Relaxed structures: I4/mcm CoSn2(101) on Fd-3m C(100)

2 cells of CoSn2(101) on 8 of C(100), with [1-1-1] along [011]; the film is strained by +0.7% and −3.6% in the plane and +1.9% along its normal. The learned potential PET-MAD placed the film on the substrate, for up to three pairs of terminations. DFT then relaxed up to 6 Å on each side of the interface, with the rest of the substrate held and the rest of the film rigid, and the same atoms of each slab alone.

The interface (128 C, 12 Co, 16 H and 24 Sn atoms), relaxed in r2SCAN+rVV10:
180
Lattice="-5.0329 0 0 -2.5165 -10.0658 0 0 0 40.32" pbc="T T F"
H -5.279 -8.806 6.693
H -2.762 -8.806 6.693
H -5.279 -6.29 6.693
H -2.762 -6.29 6.693
H -5.279 -3.773 6.693
H -2.762 -3.773 6.693
H -5.279 -1.257 6.693
H -2.762 -1.257 6.693
H -6.395 -8.81 7.458
H -3.878 -8.81 7.458
H -6.395 -6.294 7.458
H -3.878 -6.294 7.458
H -3.878 -3.777 7.458
H -1.362 -3.777 7.458
H -3.878 -1.261 7.458
H -1.362 -1.261 7.458
C -4.884 -8.807 7.71
C -2.368 -8.807 7.71
C -4.884 -6.29 7.71
C -2.368 -6.29 7.71
C -4.884 -3.774 7.71
C -2.368 -3.774 7.71
C -4.884 -1.257 7.71
C -2.368 -1.257 7.71
C -5.038 -7.549 8.545
C -2.522 -7.549 8.545
C -5.038 -5.032 8.545
C -2.522 -5.032 8.545
C -5.038 -2.516 8.545
C -2.522 -2.516 8.545
C -2.522 0.001 8.545
C -0.005 0.001 8.545
C -6.293 -7.549 9.444
C -3.776 -7.549 9.444
C -3.776 -5.032 9.444
C -1.26 -5.032 9.444
C -3.776 -2.516 9.444
C -1.26 -2.516 9.444
C -3.776 0 9.444
C -1.26 0 9.444
C -6.291 -8.808 10.328
C -3.774 -8.808 10.328
C -6.291 -6.291 10.328
C -3.774 -6.291 10.328
C -3.774 -3.775 10.328
C -1.258 -3.775 10.328
C -3.774 -1.258 10.328
C -1.258 -1.258 10.328
C -5.033 -8.808 11.216
C -2.517 -8.808 11.216
C -5.033 -6.292 11.216
C -2.517 -6.292 11.216
C -5.033 -3.775 11.216
C -2.517 -3.775 11.216
C -5.033 -1.259 11.216
C -2.517 -1.259 11.216
C -5.033 -7.549 12.102
C -2.517 -7.549 12.102
C -5.033 -5.033 12.102
C -2.517 -5.033 12.102
C -5.033 -2.517 12.102
C -2.517 -2.517 12.102
C -2.517 0 12.102
C 0 0 12.102
C -6.291 -7.549 12.991
C -3.775 -7.549 12.991
C -3.775 -5.033 12.991
C -1.258 -5.033 12.991
C -3.775 -2.517 12.991
C -1.258 -2.517 12.991
C -3.775 0 12.991
C -1.258 0 12.991
C -6.291 -8.808 13.881
C -3.775 -8.808 13.881
C -6.291 -6.291 13.881
C -3.775 -6.291 13.881
C -3.775 -3.775 13.881
C -1.258 -3.775 13.881
C -3.775 -1.258 13.881
C -1.258 -1.258 13.881
C -5.033 -8.808 14.771
C -2.517 -8.808 14.771
C -5.033 -6.291 14.771
C -2.517 -6.291 14.771
C -5.033 -3.775 14.771
C -2.517 -3.775 14.771
C -5.033 -1.258 14.771
C -2.517 -1.258 14.771
C -5.033 -7.549 15.66
C -2.517 -7.549 15.66
C -5.033 -5.033 15.66
C -2.517 -5.033 15.66
C -5.033 -2.517 15.66
C -2.517 -2.517 15.66
C -2.517 0 15.66
C 0 0 15.66
C -6.291 -7.549 16.55
C -3.775 -7.549 16.55
C -3.775 -5.033 16.55
C -1.258 -5.033 16.55
C -3.775 -2.517 16.55
C -1.258 -2.517 16.55
C -3.775 0 16.55
C -1.258 0 16.55
C -6.297 -8.812 17.445
C -3.783 -8.807 17.444
C -6.296 -6.291 17.439
C -3.775 -6.29 17.439
C -3.759 -3.778 17.434
C -1.26 -3.776 17.438
C -3.767 -1.252 17.44
C -1.27 -1.257 17.444
C -2.529 -8.784 18.321
C -5.036 -6.317 18.314
C -2.52 -6.259 18.341
C -5.017 -3.78 18.273
C -5.03 -1.249 18.279
C -5.044 -8.839 18.352
C -2.513 -3.774 18.378
C -2.522 -1.263 18.389
C -5.022 -5.044 19.135
C -5.006 -2.515 19.11
C -2.537 -10.06 19.155
C -5.052 -7.623 19.228
C -2.532 -7.471 19.216
C -2.514 -5.022 19.304
C -2.505 -2.522 19.303
C -2.538 -0.009 19.327
C -6.317 -7.529 20.144
C -3.792 -7.539 20.122
C -6.196 -5.033 20.121
C -3.859 -5.036 20.135
C -3.842 -2.518 20.139
C -1.138 -2.525 20.063
C -6.405 -10.059 20.156
C -1.204 -0.022 20.17
C -6.798 -8.784 20.945
C -3.36 -8.797 20.941
C -5.797 -3.777 20.872
C -4.245 -1.261 20.928
C -0.82 -1.309 20.927
C -5.933 -6.275 20.958
C -4.159 -6.303 20.952
C -4.204 -3.776 20.96
Sn -2.578 -6.06 22.632
Sn -1.466 -2.853 22.687
Sn -4.885 -8.318 22.776
Co -2.337 -8.68 22.859
Co -3.85 -3.728 22.997
Sn -3.862 -1.076 23.101
Sn -5.042 -5.352 24.585
Sn -1.321 -0.306 24.67
Co -5.156 -2.605 24.932
Co -3.889 -7.683 25.04
Sn -6.438 -8.253 25.356
Sn -2.645 -3.288 25.394
Sn -2.686 -5.901 26.707
Sn -3.948 -0.858 26.713
Co -5.207 -6.524 27.042
Co -1.438 -1.55 27.056
Sn -3.968 -8.913 27.407
Sn -5.229 -3.884 27.374
Sn -6.54 -8.168 28.819
Sn -2.765 -3.135 28.819
Co -1.493 -5.505 29.118
Co -2.751 -0.472 29.118
Sn -4.021 -6.165 29.521
Sn -5.28 -1.132 29.521
Sn -4.081 -8.798 30.843
Sn -5.339 -3.765 30.843
Co -6.578 -9.439 31.134
Co -2.803 -4.407 31.134
Sn -6.588 -6.683 31.62
Sn -2.813 -1.65 31.62
Co -2.956 -8.414 33.084
Co -4.214 -3.381 33.084
Sn -4.004 -5.939 33.154
Sn -0.229 -0.906 33.154
Sn -5.471 -8.673 33.662
Sn -1.696 -3.64 33.662

The strained slab of I4/mcm CoSn2(101) alone (12 Co and 24 Sn atoms), relaxed in r2SCAN+rVV10:
36
Lattice="-5.0329 0 0 -2.5165 -10.0658 0 0 0 25.6" pbc="T T F"
Sn -4.979 -8.443 7.237
Sn -1.204 -3.411 7.238
Co -2.464 -8.748 7.796
Sn -2.66 -6.184 7.765
Co -3.722 -3.716 7.797
Sn -3.918 -1.151 7.765
Sn -5.124 -5.41 9.26
Sn -1.349 -0.376 9.259
Co -3.88 -7.686 9.763
Co -5.138 -2.652 9.762
Sn -6.383 -8.331 10.036
Sn -2.608 -3.298 10.037
Sn -2.678 -5.937 11.392
Sn -3.936 -0.904 11.391
Co -5.192 -6.606 11.776
Co -1.417 -1.574 11.777
Sn -3.943 -8.978 12.069
Sn -5.201 -3.945 12.069
Sn -6.52 -8.203 13.512
Sn -2.746 -3.17 13.512
Co -1.473 -5.54 13.811
Co -2.732 -0.507 13.811
Sn -4.002 -6.2 14.214
Sn -5.26 -1.167 14.214
Sn -4.061 -8.833 15.536
Sn -5.319 -3.8 15.536
Co -6.558 -9.475 15.828
Co -2.783 -4.442 15.828
Sn -6.568 -6.718 16.313
Sn -2.793 -1.685 16.313
Co -2.936 -8.449 17.777
Sn -3.984 -5.974 17.848
Co -4.195 -3.417 17.777
Sn -5.242 -0.941 17.848
Sn -5.451 -8.708 18.356
Sn -1.676 -3.675 18.356
